Relaxed structures: Sb3Ta on amorphous ZrO2

The learned potential PET-MAD made the oxide and the electrode by melting and quenching. DFT then relaxed the atoms toward forces of 0.1 eV/Å.

A periodic stack of oxide and electrode (O84Sb35Ta11Zr42), relaxed in r2SCAN:
172
Lattice="10.5 0 0 0 10.5 0 0 0 27.2978" pbc="T T T"
Zr 1.13 6.075 0.26
Zr 9.56 9.421 0.512
O 8.155 7.76 0.614
Zr 10.119 2.463 0.713
Zr 6.885 1.121 0.876
O 0.361 0.504 1.038
O 3.527 0.525 1.129
O 5.338 2.777 1.054
O 0.518 4.333 1.071
O 0.314 7.82 1.16
O 5.127 8.27 1.187
O 8.082 2.898 1.291
Zr 6.735 4.454 1.584
O 4.891 5.702 1.664
O 7.863 9.967 1.656
O 2.717 2.843 1.906
O 2.181 6.123 2.132
Zr 7.13 8.135 2.247
O 2.636 8.827 2.28
Zr 1.917 0.266 2.361
O 7.601 6.016 2.557
Zr 3.938 7.258 2.648
O 6.012 0.966 2.855
O 0.116 2.489 2.854
Zr 4.459 2.457 3.081
Zr 1.413 4.159 3.092
Zr 0.947 7.678 3.235
O 5.939 3.895 3.447
O 0.49 9.7 3.406
O 0.103 5.81 3.575
O 8.754 8.091 3.551
O 5.615 7.848 3.767
O 2.986 1.031 3.925
O 8.657 0.757 3.951
O 3.26 4.043 4.074
Zr 8.709 6.094 4.249
O 2.71 7.271 4.384
O 8.505 4.131 4.487
Zr 6.769 0.713 4.82
Zr 9.676 2.394 4.775
Zr 9.659 9.714 5.019
O 5.134 2.091 5.075
O 0.912 3.613 5.071
Zr 6.441 3.946 5.399
O 0.33 7.953 5.385
O 7.033 6.151 5.5
O 7.686 9.428 5.634
O 5.237 10.027 5.694
Zr 3.539 0.65 5.819
O 7.607 2.256 5.85
Zr 6.014 7.998 5.766
O 10.34 0.849 5.891
Zr 2.885 4.023 6.075
Zr 2.326 7.731 6.312
O 4.807 4.486 6.378
O 2.401 9.677 6.457
O 4.329 7.525 6.567
O 2.963 2.236 6.843
O 1.927 5.676 7.109
Sb 9.167 5.374 7.98
Sb 7.761 7.835 8.515
Ta 1.367 5.646 8.953
Sb 0.991 2.845 9.205
Sb 7.6 3.415 9.439
Sb 5.39 0.273 9.579
Sb 9.266 0.925 9.597
Sb 2.908 7.844 9.61
Sb 2.409 0.344 9.67
Sb 10.379 8.053 9.804
Sb 3.766 4.383 9.931
Sb 5.912 6.972 10.479
Ta 8.78 5.76 10.831
Ta 9.671 3.094 11.612
Sb 4.999 2.045 11.702
Ta 6.444 4.537 11.738
Ta 2.138 2.959 11.902
Sb 0.64 0.521 11.978
Sb 0.792 5.426 11.982
Sb 6.602 9.562 12.017
Sb 9.021 7.97 12.781
Sb 4.118 4.88 13.197
Ta 6.372 6.91 13.312
Sb 7.652 2.367 13.382
Sb 3.326 7.649 13.491
Ta 8.944 5.126 13.699
Sb 3.411 1.042 13.9
Sb 0.499 2.948 14.39
Ta 1.805 5.361 14.619
Ta 6.407 4.476 14.837
Sb 5.838 9.38 14.989
Sb 0.209 7.506 15.095
Sb 8.543 10.082 15.523
Ta 4.954 6.845 15.723
Ta 7.94 7.165 15.703
Sb 5.128 2.129 15.935
Sb 9.028 4.445 16.397
Sb 1.635 9.897 16.406
Sb 3.585 4.402 16.564
Sb 6.538 5.196 17.666
Sb 1.173 5.442 17.763
Sb 3.075 7.814 17.758
Sb 7.704 0.702 18.008
Sb 6.433 8.216 18.124
Sb 9.328 7.448 18.219
Sb 10.297 10.146 18.637
O 6.687 3.451 20.288
O 4.739 5.667 20.523
O 5.543 0.417 20.764
O 8.475 5.558 20.833
O 3.526 2.388 20.937
O 1.136 7.493 20.97
O 1.949 5.072 21.107
Zr 6.627 6.529 21.083
O 8.276 1.463 21.231
Zr 10.48 5.804 21.233
O 7.141 8.425 21.222
O 10.37 3.644 21.323
Zr 5.051 3.687 21.317
Zr 3.19 6.775 21.54
O 3.069 9.049 21.53
O 1.579 0.885 21.627
Zr 8.276 3.4 21.564
Zr 0.927 9.477 21.575
Zr 3.834 0.413 21.765
Zr 7.176 10.407 21.781
Zr 1.827 3.13 21.973
O 9.445 9.518 22.015
O 5.111 7.243 22.405
O 6.555 4.894 22.477
O 3.598 4.253 22.768
O 5.801 2.54 23.047
O 10.212 6.028 23.136
O 5.465 10.158 23.243
O 2.762 6.728 23.492
O 3.267 1.219 23.603
O 8.698 3.316 23.628
O 0.957 9.039 23.64
O 7.842 0.331 23.879
O 1.328 3.588 23.959
Zr 9.336 9.417 24.01
Zr 5.612 8.198 24.051
O 7.689 8.098 24.165
Zr 6.288 4.241 24.412
Zr 2.994 4.792 24.601
O 10.327 0.699 24.655
Zr 5.232 1.298 24.674
Zr 9.98 4.839 24.76
O 7.928 5.4 24.803
O 4.917 5.76 24.877
O 3.918 8.913 24.942
Zr 2.102 7.994 24.987
Zr 1.804 0.928 25.111
Zr 8.661 1.853 25.06
O 4.361 3.245 25.251
O 1.402 5.995 25.439
O 6.758 2.47 25.547
O 9.539 8.668 25.947
O 3.73 0.987 26.038
Zr 7.995 7.032 26.039
O 9.712 3.249 26.112
O 5.974 7.741 26.064
O 1.874 9.732 26.189
O 9.749 5.983 26.486
O 1.565 2.236 26.628
O 5.869 0.106 26.735
O 3.168 4.782 26.873
O 3.023 7.477 26.93
O 8.708 0.899 27.008
Zr 4.801 6.296 26.993
O 6.668 5.356 27.076
Zr 4.016 9.573 27.099
Zr 3.454 2.71 27.263

A periodic stack of oxide and electrode (O84Sb35Ta11Zr42), relaxed in r2SCAN:
172
Lattice="10.5 0 0 0 10.5 0 0 0 28.1362" pbc="T T T"
Zr 2.408 3.106 0.199
Zr 7.004 5.666 0.307
O 6.171 9.655 0.309
Zr 7.422 0.95 0.399
O 3.283 1.232 0.555
Zr 9.662 3.258 0.603
O 0.936 4.498 0.932
O 3.018 6.376 1.248
O 0.347 7.2 1.286
Zr 9.317 8.766 1.358
O 0.507 2.03 1.517
O 8.868 5.081 1.456
O 8.01 2.671 1.622
Zr 2.263 8.4 1.695
O 5.97 1.138 1.981
O 3.594 3.317 2.015
O 6.094 4.992 1.992
O 0.625 9.609 2.087
O 8.657 0.102 2.229
O 3.727 9.744 2.337
Zr 4.066 1.367 2.549
O 8.26 7.714 2.604
Zr 4.014 5.224 2.668
Zr 0.33 5.634 2.659
Zr 0.158 0.855 3.061
Zr 7.667 4.201 3.098
O 2.135 1.245 3.584
O 2.024 4.976 3.648
O 4.948 6.813 3.617
O 2.59 7.763 3.567
O 6.291 9.472 3.608
Zr 7.276 0.798 3.763
O 6.461 2.855 3.898
O 9.606 4.568 3.876
O 9.154 1.91 4.021
Zr 4.431 8.864 4.165
O 0.127 6.974 4.279
Zr 7.495 8.011 4.431
O 4.542 0.824 4.536
O 4.35 4.311 4.559
O 7.391 5.791 4.588
O 8.468 9.768 4.864
O 0.422 0.124 5.3
Zr 1.811 7.371 5.446
Zr 2.446 0.857 5.526
Zr 2.341 4.19 5.549
O 2.975 9.322 5.538
Zr 5.337 5.951 5.558
O 0.964 2.661 5.689
Zr 9.431 5.634 5.668
O 5.77 7.944 5.679
O 7.25 1.49 5.776
Zr 5.532 2.667 5.77
Zr 9.413 2.119 6.02
O 3.341 6.194 6.044
O 8.745 7.522 6.142
O 3.466 2.519 6.228
O 0.899 5.502 6.234
Zr 9.695 9.37 6.438
O 8.985 3.917 6.576
O 6.032 4.386 6.563
O 0.899 8.344 7.01
O 9.229 0.628 7.488
Sb 3.631 9.945 8.774
Sb 5.903 2.09 8.939
Sb 1.71 1.499 8.979
Ta 1.087 8.694 9.02
Ta 9.79 0.136 9.324
Sb 4.018 4.203 9.277
Sb 8.484 7.987 9.348
Sb 6.882 4.75 9.387
Sb 0.022 6.144 9.914
Ta 3.831 1.77 10.957
Sb 7.609 10.485 11.143
Ta 1.895 10.249 11.329
Sb 2.127 7.489 11.501
Ta 9.834 8.689 11.734
Sb 4.683 9.513 11.681
Sb 10.058 1.284 11.909
Sb 7.52 4.107 12.102
Sb 4.707 4.327 12.411
Ta 5.943 1.653 12.641
Sb 1.935 2.792 12.734
Sb 7.869 7.389 13.407
Sb 0.091 6.451 13.611
Ta 3.389 0.524 13.84
Ta 0.837 9.2 13.896
Ta 8.691 10.336 13.944
Sb 5.864 9.713 14.379
Sb 7.74 2.454 14.819
Sb 4.796 2.878 14.973
Sb 0.751 1.206 15.187
Sb 2.877 8.503 15.637
Sb 9.417 8.304 15.862
Sb 5.587 7.483 16.564
Sb 1.895 4.404 16.695
Sb 3.666 0.451 16.935
Sb 8.315 0.498 16.913
Sb 8.825 4.917 16.871
Ta 10.448 2.564 17.646
Sb 1.596 6.995 18.112
Sb 6.048 9.775 18.224
Sb 4.043 3.604 18.467
Sb 1.242 0.213 18.594
Sb 8.209 3.255 19.2
Ta 0.295 4.852 19.227
Sb 4.257 6.411 19.201
Sb 8.338 6.128 19.455
Sb 1.791 2.524 20.097
O 0.894 5.296 21.118
O 8.056 8.726 21.103
O 4.557 9.681 21.149
O 1.547 8.335 21.61
O 5.782 3.05 21.845
Zr 2.491 6.477 21.781
Zr 9.886 8.478 21.847
O 8.938 3.284 21.995
Zr 6.345 9.239 21.992
O 9.912 10.426 22.111
Zr 3.094 9.633 22.486
O 9.185 6.405 22.56
Zr 10.204 4.624 22.684
O 3.244 4.777 22.734
Zr 4.095 2.935 22.779
O 3.709 7.603 22.902
O 7.126 0.342 22.994
O 3.012 1.217 22.993
Zr 7.305 3.128 23.196
O 6.521 7.584 23.172
O 1.299 6.327 23.651
O 4.885 9.668 23.72
Zr 9.086 0.12 23.906
O 9.771 8.648 23.886
O 0.825 3.636 24.178
O 6.444 4.715 24.211
O 5.559 2.326 24.314
O 8.873 4.384 24.322
Zr 8.03 6.313 24.288
O 1.875 9.75 24.276
Zr 4.964 7.691 24.616
O 8.14 1.932 24.684
O 3.369 3.178 24.817
Zr 2.333 4.956 24.779
O 0.062 1.091 24.899
Zr 6.007 0.424 24.989
Zr 2.134 1.313 24.958
Zr 1.025 8.043 25.075
O 4.33 5.657 25.437
O 7.695 9.813 25.37
O 9.634 6.673 25.535
Zr 9.744 2.889 25.625
O 6.767 7.07 25.649
O 3.059 7.686 25.578
Zr 5.304 3.864 25.832
O 3.671 0.639 25.969
O 5.314 9.145 26.114
O 1.685 5.727 26.561
O 1.343 2.535 26.682
O 6.039 1.264 26.958
O 9.681 4.421 27.01
O 0.589 8.224 26.962
Zr 7.176 8.612 26.979
O 6.748 4.259 27.129
Zr 3.569 6.586 27.345
O 8.928 1.969 27.368
O 3.833 4.213 27.448
Zr 10.351 6.326 27.412
Zr 4.364 10.28 27.701
O 5.516 6.86 27.917
O 8.611 9.819 27.916
O 8.403 7.202 28.021
O 3.233 8.605 28.048

A periodic stack of oxide and electrode (O84Sb35Ta11Zr42), relaxed in r2SCAN:
172
Lattice="10.5 0 0 0 10.5 0 0 0 27.6518" pbc="T T T"
Zr 7.31 9.822 0.098
Zr 3.663 4.418 0.177
Zr 7.198 2.399 0.289
O 5.543 5.561 0.326
O 9.024 3.702 0.388
O 1.484 8.567 0.507
O 0.559 1.174 0.821
O 9.456 9.295 0.907
O 5.792 0.64 1.142
O 8.328 0.943 1.127
O 2.65 5.94 1.059
O 3.093 0.185 1.309
Zr 5.808 7.135 1.602
O 0.945 3.685 1.699
O 7.917 6.041 1.66
O 0.036 6.332 1.723
O 4.362 8.497 1.798
O 6.974 3.446 2.011
O 7.008 8.827 2.047
Zr 2.259 2.007 2.122
O 3.68 3.757 2.213
Zr 9.086 7.727 2.262
Zr 2.217 9.021 2.308
Zr 9.791 0.471 2.462
Zr 8.984 4.256 2.576
Zr 1.871 5.207 2.944
Zr 5.211 10.096 2.998
O 1.384 0.406 3.115
Zr 5.426 2.819 3.144
O 0.118 8.867 3.175
O 3.959 1.361 3.31
O 9.617 2.382 3.296
O 2.214 7.223 3.343
O 5.665 6.523 3.444
O 6.43 1.158 3.771
O 0.018 4.87 4.001
O 1.927 2.77 4.148
O 3.478 9.463 4.052
O 8.824 10.37 4.108
O 7.947 4.573 4.24
O 8.547 7.45 4.23
O 5.316 3.79 4.787
O 6.11 9.311 4.779
O 2.73 5.325 4.877
Zr 2.448 0.586 5.01
Zr 6.226 7.308 5.131
Zr 0.119 2.876 5.214
Zr 2.596 7.444 5.298
Zr 10.172 9.179 5.326
Zr 7.406 0.28 5.447
Zr 9.29 5.869 5.452
O 0.376 0.911 5.577
O 0.344 7.169 5.767
O 1.723 9.278 5.836
Zr 3.528 3.689 6.032
O 4.445 7.327 5.972
O 3.611 1.682 6.128
Zr 6.86 3.958 6.237
O 7.332 2.043 6.345
O 7.366 6.082 6.315
O 9.311 4.048 6.357
O 8.581 9.472 6.47
O 1.51 3.512 6.629
O 5.06 4.133 7.192
Sb 0.99 4.219 8.552
Sb 2.992 6.263 9.193
Sb 0.446 10.002 9.277
Sb 3.216 9.683 9.431
Sb 7.19 4.602 9.466
Sb 3.125 2.224 9.678
Sb 10.236 6.993 9.78
Sb 7.515 7.285 10.656
Sb 7.815 2.36 10.995
Sb 4.654 4.545 11.03
Sb 0.148 2.942 11.119
Ta 1.606 8.482 11.641
Ta 1.677 5.735 11.721
Ta 1.718 0.623 11.802
Sb 4.575 0.956 12.226
Sb 9.482 9.893 12.208
Sb 4.17 7.582 12.268
Ta 2.733 3.272 12.787
Ta 9.916 7.03 12.772
Sb 7.38 6.197 13.356
Sb 7.004 3.085 13.838
Sb 0.12 4.436 13.819
Ta 4.782 5.135 13.766
Ta 2.23 6.651 14.227
Ta 3.426 9.623 14.231
Ta 0.781 9.252 14.348
Sb 1.671 1.378 14.536
Sb 6.141 9.782 14.495
Ta 4.469 2.184 14.72
Ta 8.637 8.865 14.735
Sb 4.84 7.313 15.535
Sb 9.516 0.9 15.742
Sb 10.284 6.82 15.693
Sb 2.832 4.381 15.875
Sb 5.726 4.138 16.409
Sb 2.211 8.735 16.711
Sb 3.817 0.636 17.06
Sb 8.187 8.948 17.575
Sb 9.063 4.546 17.779
Sb 10.314 0.173 18.445
Sb 4.957 6.902 18.383
Sb 1.244 5.526 18.681
Sb 5.653 9.725 18.706
Sb 7.763 6.612 19.203
Sb 9.116 2.318 19.865
Sb 1.403 3.014 19.961
O 1.212 6.601 20.541
O 3.838 4.79 20.971
O 2.009 10.13 21.083
O 4.434 1.553 21.185
O 4.018 8.044 21.23
O 6.636 3.745 21.334
Zr 3.984 10.106 21.438
O 9.571 8.651 21.468
Zr 3.016 6.467 21.642
Zr 4.711 3.326 21.937
O 9.455 5.05 21.945
Zr 10.417 6.834 22.107
Zr 0.459 10.056 22.251
O 5.916 9.71 22.464
O 6.778 6.706 22.61
Zr 7.716 8.762 22.596
O 0.925 1.582 22.723
Zr 7.587 4.636 22.688
Zr 0.222 3.486 22.763
O 1.474 8.015 22.906
O 1.277 5.303 23.024
O 8.787 10.445 23.244
O 3.786 6.027 23.49
O 3.456 10.369 23.463
O 8.852 3.086 23.647
O 3.566 3.061 23.684
O 9.156 7.423 23.666
O 5.879 4.4 23.768
O 6.459 1.548 24.06
Zr 5.616 6.713 24.239
O 0.911 10.153 24.218
Zr 2.205 1.355 24.441
O 6.955 8.651 24.52
Zr 5.346 10.148 24.498
Zr 8.459 1.274 24.713
O 1.207 3.209 24.688
Zr 2.479 4.887 24.726
O 4.324 8.296 24.678
Zr 2.248 8.582 24.767
Zr 5.445 3.006 25.25
O 4.203 1.317 25.386
O 7.227 6.168 25.359
Zr 8.729 7.786 25.593
O 2.256 6.749 25.656
O 4.179 4.599 25.836
O 10.199 1.536 26.05
O 0.334 8.247 25.969
O 8.823 9.802 26.1
O 2.291 10.368 26.163
O 7.145 3.707 26.271
O 7.209 1.086 26.384
O 5.418 9.788 26.607
O 9.531 6.19 26.733
O 1.558 4.669 26.774
Zr 0.246 10.101 26.952
Zr 7.647 5.459 27.253
Zr 4.179 0.722 27.398
O 5.121 2.686 27.436
Zr 0.456 3.01 27.374
Zr 0.984 6.677 27.43
O 7.375 7.76 27.357
O 2.61 2.499 27.64

A periodic stack of oxide and electrode (O84Sb35Ta11Zr42), relaxed in r2SCAN:
172
Lattice="10.5 0 0 0 10.5 0 0 0 27.4647" pbc="T T T"
Zr 0.174 7.087 0
Zr 6.968 8.493 0.048
O 5.679 3.713 0.124
Zr 6.423 1.59 0.239
O 8.316 2.94 0.193
Zr 7.486 5.13 0.174
O 7.821 10.347 0.262
Zr 3.923 5.1 0.546
Zr 3.659 9.826 0.479
O 2.102 5.92 0.799
O 10.1 1.146 0.969
O 7.98 7.085 1.194
O 2.312 0.699 1.304
O 0.181 3.634 1.318
O 10.234 8.899 1.329
O 4.821 0.937 1.559
O 3.01 3.677 1.659
O 5.445 8.824 1.674
O 10.415 6.356 1.951
O 2.831 8.731 1.984
O 7.616 4.445 2.099
O 4.901 5.996 2.077
O 7.178 1.621 2.195
Zr 8.928 2.685 2.21
Zr 1.28 4.884 2.448
Zr 0.718 10.442 2.445
Zr 3.378 1.96 2.775
Zr 9.115 7.591 2.976
Zr 6.28 10.428 3.024
Zr 4.143 7.737 3.132
O 8.024 9.358 3.117
O 9.8 1.183 3.458
Zr 6.225 4.95 3.463
O 2.447 6.382 3.626
O 4.777 3.454 3.724
O 9.844 3.808 3.724
O 1.838 1.13 3.809
O 7.599 6.471 3.999
O 0.086 9.024 3.987
O 4.629 0.865 4.144
O 2.036 3.728 4.167
O 5.562 8.832 4.314
O 10.157 6.484 4.632
O 5.008 6.182 4.734
O 7.155 0.785 4.778
O 2.999 8.712 4.794
Zr 0.396 2.402 4.918
O 7.19 3.768 4.868
Zr 8.901 10.267 4.958
Zr 1.409 7.465 5.069
Zr 3.424 4.872 5.225
Zr 5.66 2.312 5.381
Zr 8.919 4.962 5.409
Zr 6.72 7.395 5.825
O 8.236 8.66 5.889
Zr 4.472 9.749 5.853
O 10.068 0.943 6.016
O 4.472 3.669 6.331
O 10.159 3.746 6.29
O 2.229 6.105 6.25
O 5.125 0.919 6.698
O 7.678 5.904 6.664
O 5.337 8.377 6.907
Sb 1.643 2.129 7.858
Sb 1.135 9.281 8.155
Sb 2.26 4.892 8.902
Sb 3.516 0.26 8.985
Sb 10.267 6.309 8.958
Sb 8.601 1.627 9.238
Sb 8.119 8.59 9.515
Ta 0.637 0.777 10.113
Sb 6.399 6.413 10.27
Sb 8.441 4.356 10.387
Ta 0.197 8.447 10.902
Sb 6.685 0.081 11.079
Sb 1.228 3.405 11.154
Sb 2.609 6.836 11.276
Sb 2.589 10.243 11.714
Sb 4.814 3.717 12.045
Ta 10.434 5.814 12.045
Sb 9.37 0.186 12.231
Ta 8.179 7.863 12.418
Ta 4.977 6.452 12.657
Ta 7.47 5.189 12.914
Sb 5.521 9.063 13.333
Ta 2.242 4.97 13.554
Sb 0.594 8.088 13.688
Sb 2.687 2.26 13.877
Sb 6.775 2.515 13.984
Sb 9.705 3.716 13.975
Sb 3.536 7.119 15.045
Sb 0.361 0.687 15.081
Ta 4.769 4.475 15.111
Ta 9.53 6.306 15.111
Ta 6.527 6.732 15.07
Sb 8.343 8.987 15.078
Sb 4.556 1.223 15.826
Ta 7.574 4.436 15.962
Sb 1.487 4.6 16.196
Sb 6.09 8.897 17.092
Sb 2.267 0.04 17.206
Sb 9.069 1.769 17.194
Sb 10.488 7.929 17.425
Sb 5.505 3.16 17.722
Sb 3.679 5.387 17.882
Sb 9.375 5.412 18.095
Sb 6.626 6.234 18.112
Sb 1.2 2.503 18.205
Sb 8.464 9.693 18.595
O 7.113 1.915 20.863
O 0.293 9.683 20.936
O 0.337 2.689 21.021
O 5.229 7.001 20.986
O 7.562 5.344 21.069
O 5.418 9.942 21.228
O 2.716 0.991 21.275
O 0.04 6.312 21.313
Zr 7.251 0.015 21.532
O 4.708 4.006 21.539
O 2.726 7.886 21.585
Zr 6.756 3.615 21.711
Zr 0.588 0.924 21.946
Zr 0.093 4.449 21.963
Zr 3.854 6.115 22.047
Zr 6.931 6.901 22.02
Zr 0.698 8.102 21.986
O 2.232 4.605 22.234
O 8.038 8.632 22.159
Zr 3.636 9.795 22.152
Zr 3.284 2.696 22.298
O 9.134 0.858 22.545
O 8.694 3.789 22.874
O 1.789 9.725 23.266
O 1.499 2.119 23.42
O 5.488 6.089 23.358
O 6.853 0.116 23.544
O 4.04 1.025 23.504
O 6.36 2.922 23.553
O 0.279 5.011 23.922
O 8.038 6.671 23.865
O 10.426 8.184 23.884
O 4.389 8.899 23.906
O 3.056 6.715 23.97
Zr 8.196 1.802 24.129
O 3.573 3.496 24.194
Zr 8.502 8.749 24.305
Zr 8.863 5.042 24.695
Zr 2.121 5.028 24.761
Zr 5.265 0.023 24.961
Zr 2.121 8.498 25.045
O 8.977 0.064 25.142
Zr 2.447 1.69 25.224
O 9.365 3 25.228
Zr 5.017 7.088 25.217
Zr 5.374 3.482 25.326
O 6.546 8.594 25.332
O 7.094 4.618 25.587
O 6.731 1.677 25.666
O 1.327 6.58 25.836
O 3.071 10.298 25.814
O 4.106 5.199 25.928
O 0.704 1.103 26.142
O 4.333 1.926 26.139
O 1.696 3.514 26.131
O 3.717 7.993 26.442
O 8.955 8.218 26.407
O 9.389 5.448 26.713
O 0.996 8.916 26.67
Zr 10.415 2.794 26.952
O 6.077 6.598 26.984
Zr 9.82 10.147 26.989
O 5.48 10.184 26.966

A periodic stack of oxide and electrode (O84Sb35Ta11Zr42), relaxed in r2SCAN:
172
Lattice="10.5 0 0 0 10.5 0 0 0 27.2638" pbc="T T T"
Zr 2.224 2.44 0.101
Zr 2.193 8.102 0.072
Zr 9.915 0.275 0.282
O 0.61 9.197 0.329
Zr 7.698 2.879 0.593
O 3.547 3.987 0.634
Zr 10.039 5.517 0.627
O 1.237 6.494 0.98
O 3.902 6.496 0.984
O 3.495 1.139 1.117
O 5.992 9.6 1.109
O 1.018 3.893 1.225
O 6.524 7.042 1.363
O 0.911 1.311 1.514
O 3.275 9.041 1.465
O 6.22 1.679 1.639
O 6.175 4.31 1.599
O 8.681 9.256 1.677
O 8.786 1.422 1.843
O 8.887 4.19 1.77
Zr 2.56 5.196 1.989
O 9.362 6.627 2.273
Zr 4.812 7.919 2.303
Zr 2.471 0.246 2.613
Zr 7.272 10.473 2.559
Zr 7.525 5.796 2.723
Zr 10.385 2.6 2.899
Zr 5.542 3.016 3.196
O 0.995 9.181 3.3
O 3.715 4.181 3.379
O 3.097 6.793 3.427
Zr 9.636 8.308 3.402
O 4.045 1.608 3.624
O 5.693 6.493 3.637
O 5.939 9.121 3.655
O 0.706 4.288 3.757
O 1.53 1.606 3.977
O 7.246 4.092 3.957
O 3.478 9.631 3.981
O 6.498 1.27 4.195
O 8.503 9.819 4.204
O 8.044 7.142 4.333
O 9.527 1.836 4.604
O 0.47 7.039 4.921
Zr 2.158 8.251 4.871
Zr 4.812 0.226 5.048
Zr 4.317 5.728 4.999
Zr 2.983 2.923 5.127
O 5.059 3.692 5.296
Zr 6.426 7.901 5.311
Zr 0.475 5.058 5.589
O 4.235 7.743 5.62
Zr 7.984 0.801 5.761
O 2.604 5.052 5.75
Zr 0.631 1.012 5.919
Zr 7.22 4.235 5.976
O 1.544 9.726 5.989
O 3.57 1.292 6.141
O 6.413 9.836 6.146
O 1.195 2.966 6.192
O 9.107 4.799 6.167
O 6.146 6.008 6.195
O 7.285 2.414 6.689
O 9.53 0.351 6.843
Sb 3.553 3.759 8.51
Sb 1.117 5.303 8.892
Sb 1.503 1.062 9.064
Sb 2.578 8.328 9.183
Sb 5.477 7.5 9.291
Sb 9.931 3.03 9.652
Sb 8.831 7.184 9.689
Sb 9.464 9.971 9.695
Sb 5.132 10.303 10.185
Sb 6.373 4.08 10.549
Ta 3.619 5.692 10.52
Sb 3.727 2.768 11.216
Ta 1.035 7.161 11.243
Sb 7.616 0.713 11.516
Ta 1.524 9.808 11.451
Ta 6.607 6.534 11.786
Ta 4.062 8.156 11.891
Sb 0.87 2.223 11.981
Ta 9.328 8.545 12.258
Sb 9.232 5.634 12.353
Ta 4.814 4.755 12.909
Sb 2.097 5.417 13.056
Sb 6.633 8.951 13.12
Sb 3.49 0.041 13.43
Sb 5.821 2.146 13.804
Ta 1.7 8.406 13.912
Sb 10.396 0.162 13.954
Sb 7.081 5.838 14.48
Sb 3.973 6.863 14.766
Sb 9.682 7.436 14.871
Sb 8.041 2.698 15.517
Sb 2.891 3.068 15.465
Ta 2.179 0.414 15.847
Ta 5.432 4.208 15.953
Sb 5.97 9.088 16.152
Ta 5.236 1.337 16.347
Sb 1.458 8.43 16.972
Sb 1.04 4.7 17.126
Sb 8.614 8.782 17.487
Sb 0.8 1.817 17.771
Sb 7.775 1.122 17.907
Sb 7.478 4.781 17.976
Sb 3.754 5.412 18.009
Sb 3.75 10.039 18.018
Sb 5.209 3.03 18.715
Sb 6.421 7.326 18.917
O 2.422 0.654 20.509
O 10.383 6.737 20.787
O 3.165 7.563 20.898
O 1.906 4.344 20.961
O 7.09 7.089 20.969
O 7.45 1.196 21.217
O 10.406 2.618 21.253
O 5.043 5.143 21.32
O 5.12 10.058 21.263
O 8.552 4.36 21.36
Zr 3.094 9.447 21.404
Zr 1.876 2.228 21.47
Zr 10.467 4.961 21.68
Zr 3.212 5.718 21.671
Zr 6.852 5.308 22.004
Zr 6.535 8.801 22.039
Zr 5.654 1.364 22.233
O 3.826 2.397 22.192
Zr 8.646 2.374 22.185
Zr 10.383 7.947 22.338
O 1.204 9.491 22.254
O 8.61 8.916 22.393
O 6.646 3.199 22.589
O 1.495 6.516 22.879
O 5.327 7.717 23.149
O 9.422 6.267 23.274
O 3.43 9.609 23.446
O 6.745 10.355 23.402
O 0.511 4.036 23.452
O 1.761 1.645 23.56
O 3.212 4.758 23.562
O 9.545 1.079 23.701
O 6.815 5.391 23.993
O 5.29 1.867 24.174
Zr 3.493 2.825 24.272
O 8.603 3.349 24.254
Zr 8.546 9.831 24.307
Zr 1.589 10.172 24.336
O 10.468 8.937 24.43
Zr 1.594 5.488 24.62
Zr 6.6 3.375 24.757
Zr 10.412 2.617 24.912
O 7.771 7.992 24.935
Zr 4.4 8.259 24.886
Zr 8.448 6.053 25.043
O 4.82 4.132 25.521
O 1.83 3.517 25.601
O 2.796 6.857 25.603
O 10.33 5.28 25.828
O 2.78 9.361 25.829
O 5.53 9.606 25.889
O 0.797 0.941 25.987
O 3.582 1.632 25.999
O 5.612 7.038 26.181
O 6.575 1.962 26.39
O 8.374 10.085 26.387
O 7.317 4.533 26.471
O 9.4 2.411 26.767
Zr 5.115 0.714 27.05
O 8.648 6.823 27.004
Zr 7.18 8.326 26.993
Zr 5.227 5.247 27.142
